Relaxed structures from a DFT study of Ta(NMe2)5 adsorbed on bare monoclinic ZrO2(-111)

They can include metastable forms and reference structures, such as a clean host or a free molecule. Learned potentials proposed many of the starting structures, and made any amorphous part.

A slab (C10H30N5O72TaZr36), relaxed in r2SCAN+rVV10 with the first 36 atoms held:
154
Lattice="11.9703 0 0 -4.9808 11.1149 0 0 0 33" pbc="T T F"
O 8.003 3.232 5
O 2.352 6.937 5
O -3.298 10.642 5
O 10.682 0.442 5.446
O 5.032 4.147 5.446
O -0.619 7.852 5.446
O 4.436 0.532 5.537
O -1.214 4.237 5.537
O 5.106 7.942 5.537
O 8.232 0.659 5.926
Zr 9.528 2.347 5.899
O 2.582 4.364 5.926
Zr 3.877 6.052 5.899
O -3.069 8.069 5.926
Zr -1.773 9.757 5.899
O 1.8 2.027 6.142
O 8.12 5.732 6.142
O 2.47 9.437 6.142
Zr 3.832 2.599 6.155
Zr -1.819 6.304 6.155
Zr 4.501 10.009 6.155
Zr 6.307 0.128 6.431
Zr 0.589 0.353 6.428
Zr 0.657 3.833 6.431
Zr 6.909 4.058 6.428
Zr 6.976 7.538 6.431
Zr 1.258 7.763 6.428
O 5.876 2.143 6.948
O 0.226 5.848 6.948
O 6.546 9.553 6.948
O -0.562 2.257 7.149
O 5.758 5.962 7.149
O 0.108 9.667 7.149
O 8.593 3.098 7.498
O 2.943 6.803 7.498
O -2.708 10.508 7.498
O 3.776 2.955 8.138
O -1.87 6.653 8.131
O 4.439 10.382 8.14
O 6.702 0.213 8.517
O 1.045 3.918 8.518
O 7.359 7.625 8.508
O 0.245 0.322 8.743
O 6.557 4 8.739
O 0.917 7.716 8.735
Zr 5.549 2.06 9.045
Zr -0.098 5.774 9.044
Zr 6.184 9.501 9.076
O 4.252 0.473 9.187
O -1.396 4.18 9.224
O 4.911 7.877 9.174
Zr -0.286 2.306 9.343
Zr 6.044 6.001 9.272
Zr 0.404 9.709 9.286
Zr 8.619 3.605 9.509
Zr 2.972 7.315 9.519
Zr -2.68 11.015 9.492
O 9.739 1.737 9.628
O 4.093 5.422 9.61
O -1.553 9.139 9.599
Zr 2.807 3.84 9.749
Zr -2.853 7.547 9.724
Zr 8.488 0.103 9.804
O 8.095 5.596 10.043
O 1.789 1.89 10.08
O 2.446 9.296 10.088
O 7.303 1.975 10.307
O 1.646 5.681 10.301
O -3.989 9.405 10.263
O -1.073 6.66 10.646
O 4.549 2.917 10.667
O 5.212 10.325 10.681
O 6.071 6.551 11.283
O 0.431 10.241 11.306
O -0.224 2.796 11.386
O 8.903 3.684 11.675
O 3.258 7.334 11.652
O -2.38 11.077 11.653
O -3.206 7.48 11.799
O 8.106 0.044 11.919
O 2.455 3.751 11.86
Zr 1.464 1.783 12.272
Zr 7.73 5.571 12.315
Zr -3.627 9.468 12.327
Zr 7.665 2.077 12.357
Zr 2.03 5.757 12.381
Zr 2.128 9.242 12.372
O 0.215 0.174 12.493
Zr 4.501 3.316 12.641
O 6.513 3.891 12.566
Zr -1.126 7.045 12.608
O 0.902 7.564 12.643
Zr 5.183 10.765 12.844
Zr 5.138 7.284 12.894
O 6.462 8.947 12.902
Zr -0.495 10.967 12.905
O 5.761 1.557 12.957
Zr -1.311 3.629 12.992
O 0.131 5.197 12.972
O 9.566 1.708 13.168
O -1.716 9.036 13.199
O 3.906 5.361 13.27
O -2.353 5.535 13.25
O 3.287 1.768 13.353
O 3.973 9.108 13.369
O 6.656 6.361 13.787
O 1.005 10.055 13.811
O 0.298 2.45 13.956
H -3.791 10.594 14.523
H 2.104 3.635 14.756
H 8.275 2.731 14.857
H 8.253 4.502 15.002
H -2.09 10.902 14.986
N 5.613 11.062 15.144
H 3.495 10.687 15.233
N 10.17 3.616 15.28
H 6.829 9.297 15.294
C 8.703 3.581 15.394
C -3.106 10.714 15.365
H 8.956 1.246 15.556
H -0.404 5.195 15.576
H -2.101 5.699 15.581
C 9.243 0.212 15.695
C 2.05 4.074 15.747
H 1.87 5.159 15.655
H 5.143 9.07 15.692
Ta -0.122 1.94 15.825
C 5.982 9.775 15.772
C -1.407 4.91 15.887
H -3.054 9.768 15.92
N 1.448 0.714 16.16
H 3.032 3.965 16.23
H 8.345 3.486 16.426
N 1.005 3.443 16.535
H 3.4 1.343 16.659
H 9.223 0.008 16.771
H 6.198 9.896 16.838
H -1.419 4.872 16.983
C 2.486 0.976 17.147
H 2.749 0.051 17.677
N 11.007 1.693 17.662
H 9.67 3.315 17.732
H 0.844 5.101 17.818
H 2.162 1.705 17.883
C 1.023 4.018 17.865
H 0.289 0.077 18.209
C 9.922 2.421 18.288
H 2.006 3.885 18.34
H 9.019 1.801 18.379
H 0.265 3.563 18.496
C 11.468 0.694 18.621
H 10.64 0.037 18.925
H 10.199 2.727 19.308
H -0.133 1.182 19.537

A slab (C10H30N5O72TaZr36), relaxed in r2SCAN+rVV10 with the first 36 atoms held:
154
Lattice="11.9703 0 0 -4.9808 11.1149 0 0 0 33" pbc="T T F"
O 8.003 3.232 5
O 2.352 6.937 5
O -3.298 10.642 5
O 10.682 0.442 5.446
O 5.032 4.147 5.446
O -0.619 7.852 5.446
O 4.436 0.532 5.537
O -1.214 4.237 5.537
O 5.106 7.942 5.537
O 8.232 0.659 5.926
Zr 9.528 2.347 5.899
O 2.582 4.364 5.926
Zr 3.877 6.052 5.899
O -3.069 8.069 5.926
Zr -1.773 9.757 5.899
O 1.8 2.027 6.142
O 8.12 5.732 6.142
O 2.47 9.437 6.142
Zr 3.832 2.599 6.155
Zr -1.819 6.304 6.155
Zr 4.501 10.009 6.155
Zr 6.307 0.128 6.431
Zr 0.589 0.353 6.428
Zr 0.657 3.833 6.431
Zr 6.909 4.058 6.428
Zr 6.976 7.538 6.431
Zr 1.258 7.763 6.428
O 5.876 2.143 6.948
O 0.226 5.848 6.948
O 6.546 9.553 6.948
O -0.562 2.257 7.149
O 5.758 5.962 7.149
O 0.108 9.667 7.149
O 8.593 3.098 7.498
O 2.943 6.803 7.498
O -2.708 10.508 7.498
O 3.776 2.956 8.138
O -1.87 6.653 8.131
O 4.439 10.382 8.14
O 6.703 0.214 8.517
O 1.045 3.919 8.518
O 7.359 7.625 8.507
O 0.246 0.323 8.743
O 6.557 4 8.739
O 0.917 7.717 8.735
Zr 5.549 2.061 9.045
Zr -0.097 5.775 9.044
Zr 6.185 9.502 9.076
O 4.253 0.473 9.186
O -1.395 4.18 9.224
O 4.911 7.877 9.174
Zr -0.286 2.307 9.342
Zr 6.044 6.002 9.272
Zr 0.404 9.71 9.285
Zr 8.619 3.606 9.509
Zr 2.972 7.315 9.519
Zr -2.68 11.015 9.491
O 9.74 1.737 9.628
O 4.094 5.423 9.611
O -1.553 9.14 9.599
Zr 2.807 3.84 9.749
Zr -2.853 7.547 9.723
Zr 8.489 0.103 9.804
O 8.096 5.597 10.043
O 1.79 1.89 10.079
O 2.447 9.297 10.088
O 7.303 1.976 10.307
O 1.647 5.682 10.301
O -3.989 9.405 10.263
O -1.072 6.661 10.645
O 4.55 2.917 10.667
O 5.212 10.325 10.681
O 6.072 6.554 11.282
O 0.433 10.241 11.306
O -0.223 2.797 11.385
O 8.903 3.685 11.674
O 3.259 7.336 11.652
O -2.379 11.077 11.653
O -3.205 7.481 11.799
O 8.107 0.046 11.919
O 2.456 3.752 11.86
Zr 1.466 1.783 12.27
Zr 7.731 5.572 12.315
Zr -3.626 9.468 12.327
Zr 7.665 2.078 12.356
Zr 2.032 5.759 12.381
Zr 2.129 9.244 12.372
O 0.216 0.175 12.492
Zr 4.501 3.317 12.641
O 6.514 3.892 12.566
Zr -1.125 7.045 12.608
O 0.903 7.565 12.644
Zr 5.184 10.767 12.845
Zr 5.139 7.286 12.893
O 6.463 8.949 12.905
Zr -0.494 10.967 12.905
O 5.762 1.558 12.957
Zr -1.31 3.63 12.991
O 0.132 5.198 12.97
O 9.567 1.711 13.168
O -1.714 9.036 13.197
O 3.908 5.363 13.269
O -2.353 5.536 13.25
O 3.288 1.768 13.353
O 3.974 9.111 13.37
O 6.656 6.362 13.787
O 1.006 10.056 13.812
O 0.302 2.451 13.952
H -3.792 10.59 14.52
H 2.076 3.67 14.721
H 8.282 2.752 14.85
H 8.267 4.518 15.028
H -2.089 10.89 14.981
N 5.615 11.069 15.145
H 3.496 10.699 15.241
N 10.181 3.622 15.281
H 6.823 9.299 15.298
C 8.715 3.59 15.402
C -3.106 10.707 15.361
H 8.961 1.26 15.548
H -0.386 5.197 15.566
H -2.081 5.706 15.58
C 9.246 0.227 15.696
C 2.054 4.086 15.723
H 1.881 5.174 15.662
H 5.136 9.081 15.695
Ta -0.112 1.942 15.822
C 5.978 9.782 15.775
C -1.388 4.915 15.884
H -3.057 9.76 15.916
N 1.454 0.71 16.155
H 3.046 3.956 16.177
H 8.361 3.475 16.433
N 1.023 3.445 16.521
H 3.407 1.349 16.639
H 9.228 0.032 16.774
H 6.193 9.904 16.842
H -1.392 4.881 16.98
C 2.499 0.975 17.134
H 2.771 0.05 17.66
N 11.027 1.701 17.665
H 9.701 3.331 17.735
H 0.865 5.093 17.819
H 2.177 1.701 17.874
C 1.06 4.012 17.855
H 0.3 0.076 18.207
C 9.954 2.441 18.296
H 2.054 3.89 18.308
H 9.048 1.826 18.402
H 0.321 3.543 18.499
C 11.484 0.7 18.623
H 10.653 0.049 18.931
H 10.243 2.753 19.31
H -0.108 1.184 19.537

A slab (C10H30N5O72TaZr36), relaxed in r2SCAN+rVV10 with the first 36 atoms held:
154
Lattice="11.9703 0 0 -4.9808 11.1149 0 0 0 33" pbc="T T F"
O 8.003 3.232 5
O 2.352 6.937 5
O -3.298 10.642 5
O 10.682 0.442 5.446
O 5.032 4.147 5.446
O -0.619 7.852 5.446
O 4.436 0.532 5.537
O -1.214 4.237 5.537
O 5.106 7.942 5.537
O 8.232 0.659 5.926
Zr 9.528 2.347 5.899
O 2.582 4.364 5.926
Zr 3.877 6.052 5.899
O -3.069 8.069 5.926
Zr -1.773 9.757 5.899
O 1.8 2.027 6.142
O 8.12 5.732 6.142
O 2.47 9.437 6.142
Zr 3.832 2.599 6.155
Zr -1.819 6.304 6.155
Zr 4.501 10.009 6.155
Zr 6.307 0.128 6.431
Zr 0.589 0.353 6.428
Zr 0.657 3.833 6.431
Zr 6.909 4.058 6.428
Zr 6.976 7.538 6.431
Zr 1.258 7.763 6.428
O 5.876 2.143 6.948
O 0.226 5.848 6.948
O 6.546 9.553 6.948
O -0.562 2.257 7.149
O 5.758 5.962 7.149
O 0.108 9.667 7.149
O 8.593 3.098 7.498
O 2.943 6.803 7.498
O -2.708 10.508 7.498
O 3.771 2.951 8.137
O -1.877 6.641 8.136
O 4.443 10.365 8.136
O 6.694 0.215 8.512
O 1.042 3.917 8.521
O 7.361 7.626 8.506
O 0.244 0.315 8.746
O 6.559 4.003 8.735
O 0.91 7.712 8.733
Zr 5.541 2.068 9.041
Zr -0.1 5.773 9.048
Zr 6.212 9.481 9.046
O 4.255 0.471 9.208
O 4.917 7.884 9.199
O -1.386 4.171 9.256
Zr 6.042 5.993 9.276
Zr 0.393 9.7 9.29
Zr -0.282 2.301 9.359
Zr 8.624 3.602 9.52
Zr 2.966 7.311 9.518
Zr -2.685 11.018 9.505
O 9.733 1.721 9.608
O 4.088 5.425 9.601
O -1.565 9.138 9.588
Zr -2.851 7.542 9.741
Zr 8.45 0.118 9.758
Zr 2.796 3.838 9.758
O 1.787 1.891 10.09
O 8.105 5.59 10.054
O 2.443 9.296 10.067
O 7.3 1.981 10.296
O 1.644 5.684 10.303
O -3.998 9.401 10.283
O -1.069 6.679 10.647
O 4.56 2.94 10.653
O 5.236 10.353 10.656
O 6.077 6.515 11.281
O 0.4 10.18 11.323
O -0.255 2.703 11.418
O 8.916 3.656 11.686
O 3.23 7.343 11.66
O -2.404 11.064 11.66
O -3.188 7.47 11.822
O 8.09 0.023 11.851
O 2.446 3.749 11.863
Zr 1.445 1.79 12.343
Zr 7.742 5.548 12.335
Zr 7.686 2.053 12.359
Zr 2.033 5.75 12.395
Zr 2.102 9.235 12.38
Zr -3.61 9.466 12.365
Zr 4.524 3.303 12.623
O 6.544 3.865 12.611
Zr -1.137 7.011 12.622
Zr 5.187 10.688 12.644
O 0.243 0.146 12.707
O 0.893 7.547 12.698
O 6.439 8.92 12.825
O 5.77 1.527 12.905
O 0.082 5.186 12.862
Zr 5.136 7.247 12.88
Zr -0.511 10.959 12.926
O 9.582 1.627 13.144
Zr -1.284 3.599 13.062
O 3.99 5.357 13.17
O 3.313 1.767 13.326
O -2.364 5.504 13.29
O -1.74 9.056 13.258
O 3.984 9.14 13.354
O 6.662 6.364 13.788
O 1.011 10.063 13.818
O 0.39 2.577 13.988
H 2.24 4.081 14.468
H 10.142 0.546 14.752
H 1.858 5.83 14.792
H 8.149 3.37 14.974
H 6.085 10.125 15.093
C 2.142 4.846 15.24
H 3.372 0.3 15.337
N 10.243 3.561 15.373
H -3.343 10.997 15.411
H 8.945 1.867 15.509
C 5.584 11.014 15.525
C 8.934 2.945 15.634
H -1.019 5.551 15.605
H 3.138 5.021 15.668
H 9.19 5.394 15.652
C -1.839 4.921 15.945
C 2.456 0.36 15.952
H 4.138 2.396 15.952
Ta 0.296 2.579 16.07
H 4.733 10.622 16.103
N 1.154 4.455 16.198
N 11.454 0.69 16.331
N 2.151 1.739 16.267
C 3.369 2.365 16.744
H 8.59 3.168 16.65
H 0.78 6.47 16.685
H -2.309 10.882 16.853
H -1.799 4.876 17.039
H 3.188 3.378 17.09
C 1.023 5.516 17.177
H 7.222 10.052 17.241
C 6.796 11.027 17.518
H 3.802 1.792 17.577
H 1.964 5.677 17.723
H 9.858 2.075 17.924
H 0.237 5.29 17.89
N -0.166 2.848 18.036
H 0.526 0.434 18.145
H 5.896 10.82 18.114
C 10.517 2.57 18.635
H 1.768 3.406 18.655
H 10.019 3.485 18.992
C 0.802 3.132 19.074
H 10.627 1.91 19.508
H 0.953 2.247 19.714
H 0.475 3.948 19.736

A slab (C10H30N5O72TaZr36), relaxed in r2SCAN+rVV10 with the first 36 atoms held:
154
Lattice="11.9703 0 0 -4.9808 11.1149 0 0 0 33" pbc="T T F"
O 8.003 3.232 5
O 2.352 6.937 5
O -3.298 10.642 5
O 10.682 0.442 5.446
O 5.032 4.147 5.446
O -0.619 7.852 5.446
O 4.436 0.532 5.537
O -1.214 4.237 5.537
O 5.106 7.942 5.537
O 8.232 0.659 5.926
Zr 9.528 2.347 5.899
O 2.582 4.364 5.926
Zr 3.877 6.052 5.899
O -3.069 8.069 5.926
Zr -1.773 9.757 5.899
O 1.8 2.027 6.142
O 8.12 5.732 6.142
O 2.47 9.437 6.142
Zr 3.832 2.599 6.155
Zr -1.819 6.304 6.155
Zr 4.501 10.009 6.155
Zr 6.307 0.128 6.431
Zr 0.589 0.353 6.428
Zr 0.657 3.833 6.431
Zr 6.909 4.058 6.428
Zr 6.976 7.538 6.431
Zr 1.258 7.763 6.428
O 5.876 2.143 6.948
O 0.226 5.848 6.948
O 6.546 9.553 6.948
O -0.562 2.257 7.149
O 5.758 5.962 7.149
O 0.108 9.667 7.149
O 8.593 3.098 7.498
O 2.943 6.803 7.498
O -2.708 10.508 7.498
O 3.774 2.952 8.136
O -1.875 6.67 8.138
O 4.432 10.342 8.126
O 6.687 0.214 8.501
O 1.044 3.916 8.512
O 7.359 7.611 8.521
O 0.239 0.302 8.732
O 6.569 4.024 8.746
O 0.915 7.713 8.733
Zr 5.536 2.064 9.044
Zr -0.117 5.782 9.046
Zr 6.232 9.476 9.057
O 4.248 0.474 9.222
O -1.4 4.181 9.186
Zr -0.276 2.286 9.277
O 4.94 7.869 9.28
Zr 0.398 9.702 9.28
Zr 6.038 6.006 9.356
Zr 8.619 3.605 9.488
Zr 2.972 7.308 9.52
Zr -2.695 10.989 9.538
O 9.735 1.735 9.585
O 4.078 5.427 9.594
O -1.543 9.134 9.598
Zr 8.446 0.133 9.73
Zr 2.797 3.831 9.745
Zr -2.847 7.573 9.769
O 1.788 1.87 10.068
O 8.12 5.606 10.086
O 2.449 9.294 10.07
O 7.291 1.984 10.285
O 1.653 5.694 10.296
O -3.996 9.387 10.287
O 5.205 10.395 10.6
O 4.583 2.964 10.657
O -1.075 6.648 10.666
O -0.233 2.83 11.286
O 0.433 10.237 11.298
O 6.049 6.318 11.446
O 8.886 3.64 11.621
O 3.288 7.354 11.702
O -2.409 11.014 11.709
O 8.112 0.066 11.836
O 2.45 3.733 11.831
O -3.181 7.462 11.858
Zr 1.454 1.809 12.33
Zr 7.834 5.492 12.266
Zr 7.682 2.069 12.365
Zr 2.042 5.744 12.365
Zr 2.087 9.255 12.356
O 0.188 0.151 12.49
Zr -3.656 9.442 12.531
Zr 4.517 3.308 12.63
O 0.907 7.568 12.603
O 6.312 8.87 12.581
Zr 5.163 10.713 12.577
Zr -1.112 7.008 12.652
O 6.575 3.904 12.769
O 5.771 1.541 12.87
Zr -1.16 3.521 12.894
Zr -0.52 10.959 12.889
O 0.159 5.227 12.968
Zr 5.046 7.325 13.024
O 9.555 1.68 13.248
O 3.915 5.31 13.214
O -1.657 9.017 13.207
O 3.324 1.764 13.339
O -2.302 5.381 13.273
O 3.944 9.201 13.336
O 0.34 2.586 13.792
O 0.998 10.063 13.807
O 7.144 6.607 13.97
H 11.48 0.177 14.654
H 1.765 0.269 14.757
H 7.101 4.306 14.832
H 5.598 9.713 14.773
N -4.271 9.544 14.939
H -1.642 6.136 15.079
H -0.636 7.65 15.114
C 6.448 10.296 15.125
H 5.392 5.165 15.277
N 5.014 7.256 15.29
H -2.237 9.986 15.299
C -3.208 10.467 15.368
H 8.561 3.608 15.56
H 3.736 5.6 15.675
C -1.315 6.982 15.684
Ta 7.57 7.347 15.738
H 4.105 9.137 15.745
C 7.641 4.184 15.763
C 4.786 5.895 15.805
H 3.029 7.76 15.871
C 4.066 8.092 16.036
N -2.451 7.712 16.198
H 6.233 10.504 16.177
H 7.03 3.563 16.437
N 7.957 5.457 16.365
H -3.348 10.83 16.396
H -0.696 6.579 16.498
H 5.01 5.831 16.872
H -1.152 9.174 17.012
H 4.258 8.02 17.113
H 9.76 4.775 17.224
C -1.992 8.529 17.307
C 8.796 5.205 17.528
N 6.913 7.78 17.626
H 7.311 9.859 17.564
H -2.776 9.16 17.71
H 8.979 6.115 18.092
H -1.628 7.885 18.123
H 8.321 4.473 18.195
C 6.801 9.119 18.174
H 6.455 5.832 18.287
H 5.753 9.439 18.286
C 6.375 6.864 18.616
H 5.318 7.072 18.84
H 7.256 9.155 19.174
H 6.924 6.97 19.564
